Relaxed structures: I4/mmm In(101) on I41/a BaWO4(101)

8 cells of In(101) on 2 of BaWO4(101), with [1-3-1] along [010]; the film is strained by +3.5% and −2.2% in the plane and −0.7% along its normal. The learned potential PET-MAD placed the film on the substrate, for up to three pairs of terminations. DFT then relaxed up to 6 Å on each side of the interface, with the rest of the substrate held and the rest of the film rigid, and the same atoms of each slab alone.

The interface (Ba16In40O64W16), relaxed in r2SCAN+rVV10:
136
Lattice="5.609 0 0 0 13.7558 0 0 0 46.08" pbc="T T F"
O 1.74 6.597 6.738
O 4.545 13.475 6.738
Ba 2.881 1.78 6.853
Ba 0.077 8.658 6.853
O 3.427 4.278 7.074
O 0.622 11.156 7.074
O 0.665 3.107 7.633
O 3.47 9.985 7.633
W 2.849 5.766 7.841
W 0.044 12.643 7.841
O 4.247 6.867 8.108
O 1.442 13.745 8.108
O 4.271 1.68 9.045
O 1.466 8.558 9.045
W 5.607 2.856 9.247
W 2.802 9.734 9.247
O 2.076 5.41 9.422
O 4.88 12.288 9.422
O 4.909 4.316 10
O 2.105 11.194 10
O 1.307 2.246 10.297
O 4.111 9.124 10.297
Ba 0.005 6.857 10.517
Ba 2.809 13.735 10.517
Ba 2.804 4.027 11.8
Ba 0 10.905 11.8
O 4.314 1.781 12.019
O 1.509 8.659 12.019
O 3.521 6.597 12.306
O 0.717 13.475 12.306
O 0.717 5.556 12.771
O 3.521 12.434 12.771
W 0 1.16 13.081
W 2.804 8.038 13.081
O 1.295 2.365 13.328
O 4.1 9.243 13.328
O 4.314 3.966 14.114
O 1.509 10.843 14.114
W 0 5.171 14.361
W 2.804 12.049 14.361
O 4.892 0.775 14.671
O 2.088 7.653 14.671
O 4.892 6.612 15.136
O 2.088 13.49 15.136
O 1.295 4.55 15.424
O 4.1 11.428 15.424
Ba 2.804 2.304 15.642
Ba 0 9.181 15.642
Ba 2.804 6.314 16.922
Ba 0 13.192 16.922
O 4.314 4.068 17.14
O 1.509 10.946 17.14
O 0.717 2.006 17.427
O 3.521 8.884 17.427
O 3.521 0.965 17.892
O 0.717 7.843 17.892
W 0 3.447 18.202
W 2.804 10.325 18.202
O 1.295 4.652 18.449
O 4.1 11.53 18.449
O 4.314 6.253 19.236
O 1.509 13.13 19.236
W 2.804 0.58 19.483
W 0 7.458 19.483
O 4.892 3.062 19.793
O 2.088 9.94 19.793
O 2.088 2.021 20.258
O 4.892 8.899 20.258
O 1.295 6.837 20.545
O 4.1 13.715 20.545
Ba 2.804 4.591 20.763
Ba 0 11.469 20.763
Ba 5.606 1.748 22.048
Ba 2.812 8.611 22.019
O 4.298 6.344 22.269
O 1.496 13.249 22.267
O 3.518 11.177 22.532
O 0.738 4.308 22.597
O 0.739 10.067 23.014
O 3.545 3.219 23.144
W 5.605 5.756 23.338
W 2.805 12.622 23.31
O 4.089 0.092 23.56
O 1.279 6.988 23.574
O 1.403 1.733 24.434
O 4.251 8.57 24.378
W 5.579 9.751 24.593
W 2.762 2.861 24.706
O 4.902 5.432 24.924
O 2.09 12.279 24.887
O 4.9 11.226 25.269
O 2.11 4.323 25.487
Ba 2.788 6.878 25.742
Ba 5.585 13.671 25.739
O 1.151 9.117 25.793
O 3.892 2.097 25.866
In 1.165 10.223 27.945
In 1.045 3.972 27.962
In 3.785 2.219 28.382
In 3.376 12.491 28.682
In 3.963 9.081 28.803
In 0.93 7.116 28.935
In 3.848 5.412 28.969
In 0.914 0.723 29.125
In 4.638 10.835 31.328
In 4.72 3.811 31.449
In 1.81 9.131 31.366
In 1.755 12.409 31.433
In 4.481 0.451 31.454
In 1.906 2.344 31.458
In 1.827 5.598 31.493
In 4.588 7.398 31.489
In 2.589 0.47 34.079
In 5.393 2.189 34.079
In 2.589 3.909 34.079
In 5.393 5.628 34.079
In 2.589 7.348 34.079
In 5.393 9.067 34.079
In 2.589 10.787 34.079
In 5.393 12.506 34.079
In 0.704 0.498 36.689
In 3.509 2.217 36.689
In 0.704 3.937 36.689
In 3.509 5.656 36.689
In 0.704 7.376 36.689
In 3.509 9.095 36.689
In 0.704 10.815 36.689
In 3.509 12.534 36.689
In 4.412 0.506 39.384
In 1.608 2.225 39.384
In 4.412 3.945 39.384
In 1.608 5.664 39.384
In 4.412 7.384 39.384
In 1.608 9.103 39.384
In 4.412 10.823 39.384
In 1.608 12.542 39.384

The strained slab of I4/mmm In(101) alone (In40), relaxed in r2SCAN+rVV10:
40
Lattice="5.609 0 0 0 13.7558 0 0 0 24" pbc="T T F"
In 0.984 0.485 6.656
In 3.789 2.204 6.66
In 0.985 3.921 6.659
In 3.79 5.643 6.657
In 0.987 7.362 6.655
In 3.792 9.084 6.662
In 0.987 10.802 6.664
In 3.79 12.524 6.662
In 4.703 0.48 9.371
In 1.898 2.199 9.37
In 4.702 3.919 9.37
In 1.898 5.637 9.369
In 4.702 7.355 9.369
In 1.896 9.073 9.371
In 4.701 10.796 9.372
In 1.897 12.517 9.372
In 2.743 0.49 11.991
In 5.547 2.21 11.991
In 2.743 3.929 11.991
In 5.547 5.649 11.991
In 2.743 7.368 11.991
In 5.547 9.088 11.991
In 2.743 10.807 11.991
In 5.547 12.527 11.991
In 0.858 0.518 14.601
In 3.662 2.238 14.601
In 0.858 3.957 14.601
In 3.662 5.677 14.601
In 0.858 7.396 14.601
In 3.662 9.116 14.601
In 0.858 10.835 14.601
In 3.662 12.555 14.601
In 4.566 0.527 17.297
In 1.762 2.246 17.297
In 4.566 3.966 17.297
In 1.762 5.685 17.297
In 4.566 7.404 17.297
In 1.762 9.124 17.297
In 4.566 10.843 17.297
In 1.762 12.563 17.297
